Relaxed structures from a DFT study of interstitial H in amorphous In-Ga-Zn oxide (In:Ga:Zn = 4:2:3)

They can include metastable forms and reference structures, such as a clean host or a free molecule. Learned potentials proposed many of the starting structures, and made any amorphous part.

A periodic cell (Ga16HIn32O96Zn24, charge +1), relaxed in HSE06:
169
Lattice="12.9624 0 0 0 12.9624 0 0 0 12.9624" pbc="T T T"
Ga 0.837 9.035 0.023
In 1.135 5.609 0.277
O 2.37 10.042 0.273
Zn 4.605 4.262 0.512
Zn 2.641 1.637 0.637
Zn 1.565 11.814 0.646
O 9.55 12.291 0.676
Zn 4.983 11.771 0.766
O 12.655 11.991 0.773
O 9.717 5.136 0.934
Ga 9.611 1.121 1
In 6.266 1.728 0.98
O 12.892 4.09 1.195
O 7.61 7.611 1.178
O 3.107 12.723 1.232
In 9.727 7.323 1.308
O 4.066 7.408 1.275
O 12.484 9.065 1.259
Zn 5.922 6.723 1.41
In 7.46 9.647 1.363
In 11.034 10.757 1.362
O 11.264 1.686 1.468
O 6.199 3.646 1.574
Zn 3.518 9.251 1.72
O 1.061 1.793 1.772
O 5.277 10.113 1.871
Zn 11.218 4.788 1.99
O 5.599 0.107 2.109
O 1.131 6.415 2.126
O 9.577 9.402 2.062
O 8.241 1.269 2.266
O 3.7 4.522 2.359
In 12.635 0.291 2.542
O 11.159 6.77 2.724
In 3.046 6.52 2.896
Zn 7.338 12.62 2.89
Ga 0.35 3.174 2.967
In 0.033 7.953 2.986
O 2.25 8.752 3.124
O 6.147 6.056 3.226
O 7.563 10.758 3.213
O 11.227 11.878 3.18
In 3.424 12.778 3.23
Ga 6.235 4.236 3.291
O 11.738 4.022 3.703
Ga 3.426 3.374 3.763
O 1.378 12.195 3.869
Zn 8.591 1.949 4.041
Zn 9.12 9.697 3.971
O 12.877 1.675 4.146
O 7.784 3.708 4.09
O 1.683 3.829 4.106
In 5.718 10.262 4.075
O 3.551 1.559 4.269
Zn 11.185 5.819 4.447
O 12.679 9.467 4.402
Zn 1.79 10.211 4.358
O 3.908 11.18 4.426
O 5.06 3.622 4.637
Ga 6.649 7.15 4.579
O 5.254 8.331 4.637
O 6.934 0.579 4.715
O 8.24 8.072 4.67
O 2.917 6.351 4.938
O 12.894 6.667 5.006
In 11.784 11.264 5.07
Zn 11.488 2.569 5.188
H 6.827 12.745 5.284
In 1.194 0.594 5.551
In 5.416 1.804 5.593
O 9.646 2.154 5.599
In 1.259 5.205 5.593
O 9.854 10.598 5.569
O 9.852 5.597 5.776
In 3.605 8.041 5.94
O 6.481 11.055 5.909
In 8.119 4.318 5.984
O 6.949 6.159 6.158
O 1.899 9.244 6.153
O 12.275 12.93 6.185
In 0.005 8.332 6.269
Zn 8.292 11.288 6.441
Zn 4.041 11.441 6.404
O 12.514 3.753 6.53
In 8.941 7.393 6.534
O 4.779 0.327 6.878
O 1.946 1.936 6.938
O 2.268 12.17 6.91
O 6.868 2.692 6.957
O 12.439 10.262 7.033
O 10.918 7.864 7.065
Zn 10.929 4.606 7.228
O 4.306 9.646 7.192
O 1.866 4.766 7.512
O 4.334 6.803 7.539
In 8.932 1.845 7.62
O 8.406 9.391 7.563
Zn 6.259 9.923 7.576
O 9.141 3.955 7.742
In 10.508 9.853 7.712
Ga 0.892 3.192 7.769
O 8.01 12.813 7.834
Zn 3.175 0.801 7.948
Ga 6.277 6.476 7.937
In 1.239 10.784 8.008
Zn 11.787 12.941 8.052
O 0.308 7.641 8.294
O 8.224 6.639 8.45
Zn 6.007 12.847 8.376
O 10.69 1.487 8.55
O 10.466 11.623 8.648
O 5.763 4.816 8.697
In 3.557 5.209 8.667
O 6.182 8.207 8.677
Ga 6.394 3.08 8.776
Ga 11.524 7.253 8.852
O 11.008 5.476 8.973
In 4.129 8.569 9.042
O 5.791 11.092 9.136
O 5.539 1.562 9.302
Ga 8.873 12.079 9.317
O 0.196 12.195 9.295
O 0.337 2.578 9.374
Zn 8.976 5.04 9.38
O 2.248 9.671 9.492
In 8.24 8.514 9.576
O 10.419 8.67 9.577
O 8.004 2.633 9.657
O 3.124 0.382 9.815
O 3.286 3.551 9.804
O 3.126 6.872 10.012
Zn 11.417 2.221 10.099
In 1.169 7.792 10.208
O 8.293 10.641 10.316
In 1.199 0.893 10.352
Zn 11.964 5.149 10.673
O 12.178 7.14 10.708
O 9.026 0.087 10.881
In 4.655 1.015 11.109
In 6.207 10.295 11.06
Ga 8.072 1.636 11.173
Ga 2.24 3.855 11.206
O 8.509 5.154 11.237
O 4.368 9.084 11.154
In 3.007 10.778 11.198
O 0.764 4.94 11.302
O 7.15 8.352 11.278
O 12.189 0.905 11.404
Ga 11.15 8.733 11.372
O 12.944 9.55 11.384
In 12.37 11.722 11.367
O 11.132 3.596 11.561
O 1.501 12.117 11.656
O 4.709 11.851 11.81
O 6.584 1.06 12.029
O 1.602 2.281 12.007
Zn 7.408 6.603 11.969
O 10.659 10.61 11.979
Ga 8.955 11.494 12.029
In 3.889 7.039 12.071
O 1.686 7.523 12.319
Ga 9.509 4.155 12.39
O 9.986 7.823 12.356
O 3.04 4.973 12.531
O 5.631 5.936 12.573
O 8.913 2.375 12.684
O 7.299 10.955 12.784
O 4.339 2.208 12.894
In 12.57 2.381 12.911

A periodic cell (Ga16HIn32O96Zn24, charge +1), relaxed in r2SCAN:
169
Lattice="12.9624 0 0 0 12.9624 0 0 0 12.9624" pbc="T T T"
Ga 0.84 9.05 0.024
In 1.098 5.617 0.244
O 2.377 10.04 0.315
Zn 4.628 4.224 0.491
Zn 2.654 1.659 0.647
Zn 1.553 11.82 0.64
O 9.546 12.281 0.671
Zn 4.99 11.752 0.793
O 12.645 11.973 0.769
O 9.726 5.146 0.937
Ga 9.608 1.109 1.007
In 6.307 1.707 1.017
O 12.876 4.083 1.174
O 7.598 7.57 1.194
O 12.462 9.027 1.241
O 3.122 12.721 1.172
In 9.74 7.331 1.312
O 4.05 7.364 1.316
Zn 5.912 6.686 1.441
In 7.46 9.628 1.393
In 11.016 10.743 1.372
O 11.257 1.688 1.481
O 6.275 3.674 1.51
O 1.06 1.779 1.739
Zn 3.476 9.198 1.779
O 5.252 10.072 1.873
Zn 11.207 4.771 2.003
O 1.143 6.383 2.121
O 9.557 9.393 2.122
O 5.569 0.101 2.202
O 8.211 1.265 2.242
O 3.735 4.342 2.368
In 12.634 0.267 2.538
O 11.18 6.764 2.714
Ga 0.347 3.168 2.936
In 3.07 6.326 2.872
In 0.061 7.945 2.997
Zn 7.321 12.639 3.012
O 2.243 8.716 3.227
O 11.148 11.915 3.174
In 3.406 12.73 3.183
Ga 6.232 4.179 3.259
O 6.023 6.009 3.275
O 7.529 10.753 3.255
O 11.761 4.039 3.714
Ga 3.397 3.204 3.792
O 1.327 12.147 3.813
Zn 8.605 1.938 4.046
O 7.817 3.732 4.047
O 12.88 1.681 4.117
O 1.681 3.812 4.077
Zn 9.076 9.729 4.054
In 5.684 10.204 4.076
O 3.272 1.424 4.365
Zn 11.18 5.837 4.434
O 12.587 9.49 4.382
Zn 1.723 10.239 4.358
O 3.877 11.146 4.411
O 5.115 3.326 4.527
Ga 6.611 7.114 4.605
O 8.201 8.062 4.675
O 5.202 8.287 4.717
O 7.327 0.514 4.837
O 2.915 6.181 4.919
O 12.896 6.68 4.993
In 11.712 11.332 5.073
Zn 11.515 2.544 5.193
In 1.289 0.644 5.489
In 5.708 1.643 5.591
O 9.666 2.265 5.612
In 1.18 5.136 5.592
O 9.673 10.825 5.609
O 9.89 5.61 5.788
In 3.429 7.932 5.846
Zn 8.009 11.938 5.942
In 8.197 4.29 5.96
O 6.356 10.869 6.021
O 12.319 0.041 6.166
O 6.957 6.122 6.173
O 1.826 9.249 6.163
In 12.87 8.362 6.255
Zn 4.141 11.538 6.338
O 12.534 3.746 6.532
In 8.917 7.363 6.563
H 5.098 9.46 6.733
O 4.839 0.345 6.912
O 2.332 12.174 6.866
O 1.952 1.947 6.995
O 6.931 2.712 6.995
O 12.37 10.33 6.993
O 10.89 7.918 7.062
O 4.207 9.625 7.081
Zn 10.966 4.615 7.242
O 1.825 4.801 7.543
O 4.296 6.831 7.513
In 10.402 9.961 7.647
In 8.958 1.87 7.65
O 8.455 9.229 7.656
Ga 0.899 3.199 7.815
O 9.192 3.973 7.767
Zn 6.716 10.064 7.778
Zn 3.193 0.81 7.949
Ga 6.273 6.487 7.938
In 1.244 10.783 7.936
O 7.988 12.858 7.858
Zn 11.826 12.946 8.027
O 0.293 7.696 8.298
O 10.733 1.491 8.542
O 8.188 6.581 8.507
Zn 6.002 12.862 8.456
O 6.171 8.258 8.617
O 5.736 4.831 8.701
In 3.547 5.201 8.659
Ga 6.399 3.107 8.799
O 10.537 11.642 8.771
Ga 11.513 7.303 8.855
O 11.015 5.516 8.967
In 4.147 8.547 9.045
O 5.749 11.078 9.131
O 5.557 1.583 9.337
Ga 8.889 12.091 9.307
O 0.246 12.202 9.251
O 0.334 2.604 9.42
Zn 8.972 4.994 9.413
O 2.298 9.672 9.431
O 10.448 8.713 9.592
O 8.018 2.685 9.693
In 8.318 8.415 9.685
O 3.161 0.325 9.81
O 3.296 3.516 9.798
O 3.135 6.854 10.021
Zn 11.411 2.23 10.106
In 1.171 7.787 10.207
In 1.224 0.888 10.337
O 8.267 10.634 10.293
Zn 11.969 5.147 10.649
O 12.167 7.139 10.746
O 9.021 0.09 10.882
In 4.658 1.01 11.14
In 6.199 10.276 11.083
Ga 8.069 1.642 11.187
Ga 2.249 3.853 11.198
O 0.789 4.971 11.241
O 4.354 9.078 11.171
In 3.007 10.791 11.177
O 8.522 5.171 11.265
O 7.087 8.308 11.291
In 12.347 11.71 11.305
O 12.184 0.891 11.383
Ga 11.157 8.733 11.388
O 0.002 9.556 11.368
O 11.146 3.6 11.554
O 1.488 12.11 11.65
O 4.728 11.838 11.831
O 1.623 2.272 11.998
Zn 7.423 6.588 12.044
O 10.652 10.597 11.984
Ga 8.947 11.49 12.027
O 6.598 1.023 12.052
In 3.891 7.029 12.088
O 1.695 7.532 12.323
O 9.896 7.882 12.338
Ga 9.524 4.15 12.4
O 3.038 4.955 12.553
O 5.632 5.914 12.595
O 8.927 2.374 12.688
O 7.3 10.937 12.801
O 4.361 2.202 12.923
In 12.574 2.349 12.906

A periodic cell (Ga16HIn32O96Zn24, charge +1), relaxed in HSE06:
169
Lattice="12.9624 0 0 0 12.9624 0 0 0 12.9624" pbc="T T T"
Ga 0.845 9.036 0.027
In 1.098 5.614 0.245
O 2.384 10.024 0.302
Zn 4.615 4.21 0.505
Zn 2.638 1.636 0.635
Zn 1.558 11.797 0.633
O 9.554 12.275 0.658
Zn 4.974 11.753 0.799
O 12.65 11.969 0.767
O 9.722 5.156 0.927
Ga 9.605 1.101 0.999
In 6.297 1.704 1.019
O 12.875 4.084 1.17
O 7.592 7.602 1.218
O 3.111 12.711 1.192
O 4.042 7.348 1.324
In 9.721 7.339 1.309
O 12.482 9.048 1.254
In 7.464 9.648 1.402
In 11.02 10.746 1.368
O 11.257 1.674 1.464
O 6.25 3.652 1.535
Zn 5.918 6.693 1.452
O 1.037 1.779 1.732
Zn 3.482 9.186 1.78
O 5.254 10.074 1.881
Zn 11.218 4.803 1.984
O 1.134 6.399 2.105
O 9.558 9.407 2.114
O 5.566 0.11 2.191
O 8.217 1.261 2.236
O 3.758 4.354 2.413
In 12.626 0.269 2.531
O 11.169 6.781 2.707
Ga 0.324 3.162 2.934
In 3.046 6.323 2.867
In 0.054 7.952 2.995
Zn 7.305 12.648 3.016
O 2.22 8.724 3.202
O 11.177 11.896 3.168
In 3.382 12.721 3.193
Ga 6.173 4.168 3.281
O 6.043 6.003 3.287
O 7.518 10.753 3.26
O 11.74 4.043 3.698
Ga 3.359 3.192 3.804
O 1.318 12.129 3.816
Zn 8.598 1.947 4.044
O 12.856 1.677 4.112
O 7.747 3.705 4.093
O 1.655 3.842 4.057
Zn 9.068 9.717 4.051
In 5.686 10.2 4.084
O 3.154 1.421 4.315
Zn 11.184 5.845 4.428
O 12.583 9.472 4.399
Zn 1.705 10.219 4.361
O 3.906 11.165 4.408
O 5.075 3.268 4.538
Ga 6.615 7.109 4.616
O 8.203 8.054 4.694
O 5.21 8.289 4.728
O 7.338 0.511 4.841
O 2.902 6.206 4.907
O 12.897 6.679 5.004
In 11.717 11.314 5.067
Zn 11.507 2.58 5.182
In 1.271 0.633 5.474
In 5.769 1.656 5.627
O 9.66 2.281 5.617
In 1.187 5.147 5.59
O 9.688 10.815 5.601
O 9.885 5.619 5.784
In 3.444 7.926 5.857
In 8.209 4.297 5.965
O 6.365 10.858 6.023
Zn 8.018 11.932 5.95
O 6.961 6.12 6.182
O 1.84 9.223 6.155
O 12.334 12.959 6.162
In 12.886 8.355 6.264
Zn 4.134 11.543 6.337
O 12.534 3.765 6.533
In 8.925 7.364 6.569
H 5.095 9.476 6.714
O 4.842 0.361 6.899
O 2.328 12.165 6.875
O 1.927 1.931 6.974
O 6.947 2.725 7.018
O 12.389 10.308 7.008
O 10.897 7.916 7.065
O 4.216 9.625 7.087
Zn 10.967 4.637 7.246
O 1.851 4.78 7.516
O 4.29 6.832 7.52
In 10.412 9.951 7.633
In 8.97 1.886 7.66
O 8.467 9.227 7.654
Ga 0.902 3.195 7.798
O 9.196 3.981 7.766
Zn 6.713 10.054 7.783
Zn 3.184 0.814 7.93
Ga 6.278 6.485 7.942
O 7.991 12.877 7.857
In 1.238 10.798 7.954
Zn 11.82 12.942 8.023
O 0.306 7.685 8.298
O 10.731 1.489 8.548
O 8.192 6.596 8.503
Zn 6.005 12.867 8.451
O 6.164 8.251 8.61
O 5.736 4.834 8.703
In 3.543 5.215 8.66
O 10.51 11.641 8.715
Ga 6.404 3.112 8.816
Ga 11.527 7.311 8.857
O 11.02 5.53 8.974
In 4.153 8.548 9.047
O 5.77 11.082 9.144
Ga 8.886 12.091 9.296
O 0.238 12.2 9.268
O 5.573 1.584 9.354
O 0.351 2.595 9.405
Zn 8.984 5.016 9.408
O 2.307 9.68 9.434
O 10.458 8.712 9.591
O 8.02 2.686 9.698
In 8.336 8.427 9.669
O 3.158 0.386 9.807
O 3.298 3.56 9.81
O 3.134 6.868 10.025
Zn 11.436 2.223 10.106
In 1.179 7.803 10.203
In 1.225 0.887 10.341
O 8.278 10.632 10.283
Zn 11.972 5.161 10.658
O 12.189 7.154 10.735
O 9.003 0.083 10.873
In 4.665 1.002 11.14
In 6.214 10.264 11.078
Ga 8.068 1.64 11.188
Ga 2.243 3.852 11.206
O 4.37 9.069 11.165
In 3.02 10.764 11.197
O 0.784 4.962 11.263
O 8.522 5.163 11.262
O 7.114 8.3 11.262
In 12.375 11.715 11.332
O 12.205 0.89 11.392
Ga 11.173 8.745 11.382
O 0.015 9.558 11.377
O 11.147 3.605 11.554
O 1.514 12.099 11.642
O 4.728 11.83 11.828
O 1.611 2.276 11.997
Zn 7.381 6.563 11.997
O 10.672 10.612 11.965
Ga 8.96 11.484 12.014
O 6.595 1.043 12.06
In 3.877 7.019 12.096
O 1.696 7.525 12.317
Ga 9.524 4.149 12.399
O 9.95 7.887 12.358
O 3.028 4.952 12.569
O 5.615 5.921 12.602
O 8.937 2.371 12.679
O 7.32 10.91 12.783
O 4.35 2.187 12.915
In 12.572 2.353 12.909

A periodic cell (Ga16HIn32O96Zn24, charge +1), relaxed in r2SCAN:
169
Lattice="12.9624 0 0 0 12.9624 0 0 0 12.9624" pbc="T T T"
Ga 0.875 9.023 0.04
In 1.178 5.591 0.321
O 2.4 10.047 0.275
Zn 4.633 4.246 0.504
O 9.623 12.285 0.617
Zn 2.675 1.649 0.686
Zn 1.595 11.813 0.666
Zn 5.019 11.779 0.762
O 12.681 11.975 0.777
Ga 9.645 1.098 1.015
In 6.355 1.701 0.997
O 9.716 5.091 0.969
O 12.902 4.081 1.24
O 7.632 7.564 1.181
O 3.143 12.717 1.22
In 9.762 7.28 1.28
O 4.089 7.403 1.27
O 12.5 9.041 1.258
In 7.473 9.623 1.276
Zn 5.934 6.705 1.403
In 11.053 10.747 1.374
O 11.292 1.69 1.486
O 6.248 3.65 1.537
Zn 3.536 9.245 1.712
O 1.099 1.791 1.792
O 5.298 10.098 1.82
Zn 11.205 4.742 2.033
O 9.595 9.362 1.986
O 5.604 0.096 2.163
O 1.186 6.387 2.177
O 8.25 1.24 2.252
O 3.658 4.47 2.308
In 12.666 0.289 2.551
O 11.185 6.755 2.724
In 3.126 6.504 2.924
Ga 0.367 3.183 2.986
In 0.071 7.933 2.997
Zn 7.328 12.626 3.026
O 2.291 8.756 3.138
O 7.599 10.738 3.142
O 6.055 6.03 3.222
O 11.227 11.888 3.197
In 3.496 12.764 3.225
Ga 6.291 4.22 3.258
Ga 3.43 3.352 3.743
O 11.758 4.028 3.747
Zn 9.059 9.543 3.861
O 1.411 12.188 3.863
O 7.872 3.787 4.037
In 5.753 10.202 4.027
Zn 8.554 1.96 4.062
O 1.7 3.807 4.14
O 12.89 1.682 4.158
O 3.501 1.534 4.338
Zn 1.827 10.223 4.347
O 12.718 9.479 4.393
O 3.958 11.161 4.439
Zn 11.185 5.836 4.457
O 5.083 3.605 4.573
Ga 6.636 7.096 4.578
O 8.265 7.947 4.61
O 5.231 8.274 4.57
O 7.059 0.718 4.734
O 2.929 6.334 4.967
O 12.906 6.681 4.993
In 11.861 11.283 5.074
Zn 11.492 2.563 5.208
O 9.906 10.386 5.448
In 1.287 0.653 5.527
In 5.433 1.815 5.571
O 9.645 2.196 5.626
In 1.249 5.199 5.611
H 9.139 10.903 5.738
O 9.897 5.568 5.805
O 6.691 10.738 5.844
In 3.623 8.04 5.944
In 8.153 4.296 5.984
O 6.957 6.142 6.18
O 1.921 9.299 6.178
Zn 7.125 12.484 6.221
O 12.362 12.95 6.191
In 0.018 8.344 6.271
Zn 4.033 11.36 6.422
O 12.56 3.73 6.545
In 8.951 7.346 6.55
O 4.936 0.209 6.849
O 2.323 12.194 6.924
O 2.05 1.962 6.971
O 6.839 2.749 6.96
O 12.402 10.277 7.031
O 10.957 7.838 7.064
O 4.418 9.617 7.169
Zn 10.973 4.574 7.254
O 1.86 4.799 7.548
O 4.364 6.806 7.546
Zn 6.459 9.828 7.548
O 8.446 9.186 7.609
In 8.966 1.881 7.683
In 10.455 9.833 7.717
Ga 0.946 3.192 7.802
O 9.174 3.963 7.772
O 7.791 0.081 7.965
Zn 3.247 0.786 7.952
Ga 6.302 6.459 7.978
In 1.232 10.795 7.987
Zn 11.784 12.96 8.035
O 0.357 7.659 8.289
O 10.25 11.76 8.252
O 10.777 1.558 8.533
O 8.228 6.548 8.505
Zn 5.834 12.846 8.649
In 3.568 5.211 8.685
Ga 6.377 3.093 8.782
O 5.748 4.824 8.759
Ga 11.571 7.242 8.839
O 6.216 8.177 8.761
O 11.041 5.464 8.991
In 4.167 8.585 9.031
O 5.828 11.027 9.114
Ga 8.769 12.049 9.214
O 5.405 1.636 9.306
O 0.137 12.165 9.299
O 0.378 2.571 9.401
Zn 8.992 4.984 9.427
O 2.284 9.696 9.471
In 8.296 8.416 9.639
O 10.488 8.682 9.583
O 7.981 2.645 9.675
O 3.157 0.266 9.806
O 3.257 3.512 9.788
O 3.144 6.878 10.017
Zn 11.445 2.243 10.12
In 1.206 7.831 10.212
In 1.22 0.864 10.338
O 8.337 10.601 10.263
Zn 11.965 5.156 10.704
O 12.23 7.124 10.707
O 9.042 0.061 10.791
In 6.234 10.267 11.059
In 4.614 1.051 11.168
Ga 8.094 1.604 11.165
Ga 2.241 3.829 11.211
O 4.388 9.088 11.165
In 3.035 10.807 11.179
O 8.517 5.128 11.273
O 12.2 0.909 11.413
O 0.726 4.845 11.389
O 7.21 8.357 11.374
Ga 11.201 8.706 11.379
O 0.031 9.543 11.391
In 12.388 11.721 11.417
O 11.138 3.586 11.578
O 1.517 12.127 11.671
O 4.743 11.866 11.811
O 6.59 1.042 12.009
O 1.665 2.226 12.014
Zn 7.441 6.578 12.012
O 10.68 10.568 11.957
Ga 8.999 11.492 11.973
In 3.915 7.032 12.066
O 1.712 7.503 12.338
O 10.009 7.75 12.303
Ga 9.515 4.119 12.416
O 3.073 4.957 12.508
O 5.656 5.912 12.57
O 8.922 2.334 12.687
O 7.333 10.999 12.745
In 12.61 2.391 12.915
O 4.374 2.206 12.952

A periodic cell (Ga16HIn32O96Zn24, charge +1), relaxed in HSE06:
169
Lattice="12.9624 0 0 0 12.9624 0 0 0 12.9624" pbc="T T T"
Ga 0.87 9.014 0.038
In 1.174 5.588 0.313
O 2.397 10.036 0.263
Zn 4.62 4.243 0.522
O 9.617 12.276 0.61
Zn 2.655 1.631 0.673
Zn 1.593 11.798 0.657
Zn 4.991 11.781 0.769
O 12.681 11.978 0.776
Ga 9.633 1.091 1.003
In 6.333 1.699 1.006
O 9.724 5.106 0.956
O 12.909 4.076 1.23
O 7.629 7.614 1.195
O 3.124 12.711 1.248
In 9.74 7.295 1.289
O 4.083 7.396 1.268
O 12.516 9.066 1.272
In 7.484 9.658 1.307
Zn 5.942 6.73 1.405
In 11.056 10.752 1.369
O 11.284 1.673 1.47
O 6.219 3.627 1.569
Zn 3.538 9.238 1.696
O 1.081 1.785 1.795
O 5.298 10.1 1.827
Zn 11.226 4.773 2.014
O 9.595 9.388 2.005
O 5.596 0.097 2.15
O 8.249 1.238 2.245
O 1.163 6.405 2.152
O 3.666 4.51 2.331
In 12.65 0.297 2.546
O 11.172 6.769 2.725
In 3.087 6.526 2.913
Ga 0.365 3.172 2.989
In 0.056 7.938 2.992
Zn 7.306 12.64 3.028
O 2.287 8.746 3.115
O 6.119 6.044 3.215
O 7.571 10.744 3.177
O 11.261 11.868 3.193
In 3.469 12.775 3.244
Ga 6.29 4.235 3.274
O 11.759 4.027 3.729
Ga 3.442 3.38 3.752
Zn 9.049 9.565 3.885
O 1.406 12.192 3.885
In 5.719 10.194 4.022
Zn 8.547 1.965 4.064
O 1.701 3.805 4.133
O 7.86 3.782 4.06
O 12.881 1.671 4.162
O 3.566 1.559 4.296
O 12.733 9.453 4.407
Zn 1.859 10.197 4.358
O 3.933 11.157 4.423
Zn 11.194 5.831 4.455
O 5.084 3.639 4.598
Ga 6.649 7.103 4.587
O 8.268 7.966 4.639
O 5.24 8.273 4.596
O 7.049 0.731 4.734
O 2.925 6.345 4.95
O 12.913 6.668 5.005
In 11.899 11.252 5.059
Zn 11.487 2.581 5.197
O 9.939 10.418 5.446
In 1.245 0.615 5.543
In 5.44 1.839 5.565
O 9.648 2.183 5.63
In 1.266 5.197 5.6
H 9.258 11.03 5.74
O 9.891 5.572 5.801
O 6.539 10.785 5.867
In 8.152 4.3 5.993
In 3.633 8.02 5.962
O 6.962 6.139 6.18
O 1.932 9.257 6.169
Zn 7.109 12.497 6.216
O 12.351 12.9 6.194
In 0.035 8.327 6.28
Zn 4.069 11.352 6.417
O 12.553 3.735 6.547
In 8.959 7.343 6.555
O 4.924 0.249 6.853
O 2.015 1.928 6.948
O 2.329 12.16 6.928
O 6.839 2.755 6.964
O 12.425 10.248 7.05
O 10.961 7.837 7.065
O 4.383 9.597 7.204
Zn 10.971 4.593 7.253
O 1.889 4.763 7.514
O 4.359 6.787 7.551
O 8.453 9.187 7.588
Zn 6.439 9.826 7.557
In 8.974 1.886 7.683
In 10.467 9.821 7.713
Ga 0.942 3.18 7.78
O 9.174 3.959 7.764
O 7.807 0.082 7.948
Zn 3.228 0.768 7.934
Ga 6.3 6.448 7.971
In 1.237 10.789 8.006
Zn 11.769 12.934 8.041
O 10.235 11.734 8.24
O 0.364 7.635 8.291
O 8.229 6.554 8.493
O 10.757 1.527 8.552
Zn 5.845 12.859 8.638
In 3.565 5.209 8.684
O 6.211 8.166 8.739
Ga 6.386 3.091 8.786
O 5.75 4.819 8.757
Ga 11.577 7.244 8.841
O 11.041 5.472 8.992
In 4.169 8.568 9.043
O 5.852 11.04 9.128
Ga 8.764 12.043 9.206
O 5.442 1.635 9.345
O 0.143 12.16 9.307
O 0.388 2.554 9.381
Zn 9.001 4.996 9.418
O 2.28 9.69 9.487
In 8.297 8.424 9.604
O 10.486 8.677 9.577
O 7.989 2.645 9.674
O 3.155 0.321 9.806
O 3.254 3.542 9.798
O 3.143 6.879 10.02
Zn 11.465 2.23 10.118
In 1.207 7.827 10.21
In 1.222 0.864 10.345
O 8.345 10.593 10.252
Zn 11.968 5.165 10.707
O 12.236 7.137 10.698
O 9.009 0.051 10.785
In 6.247 10.247 11.052
In 4.622 1.043 11.174
Ga 8.085 1.605 11.164
Ga 2.235 3.833 11.216
O 4.4 9.078 11.16
In 3.042 10.781 11.194
O 8.526 5.122 11.268
O 7.22 8.332 11.323
O 12.218 0.902 11.419
O 0.735 4.866 11.382
Ga 11.205 8.719 11.37
O 0.032 9.542 11.398
In 12.407 11.721 11.42
O 11.147 3.588 11.578
O 1.533 12.116 11.661
O 4.735 11.858 11.81
O 10.695 10.587 11.937
O 6.588 1.061 12.029
O 1.642 2.239 12.016
Zn 7.404 6.554 11.963
Ga 9.005 11.485 11.961
In 3.901 7.018 12.072
O 1.709 7.5 12.333
O 10.06 7.77 12.34
Ga 9.523 4.12 12.415
O 3.062 4.956 12.519
O 5.642 5.918 12.578
O 8.938 2.332 12.671
O 7.349 10.96 12.726
O 4.358 2.194 12.947
In 12.599 2.387 12.918
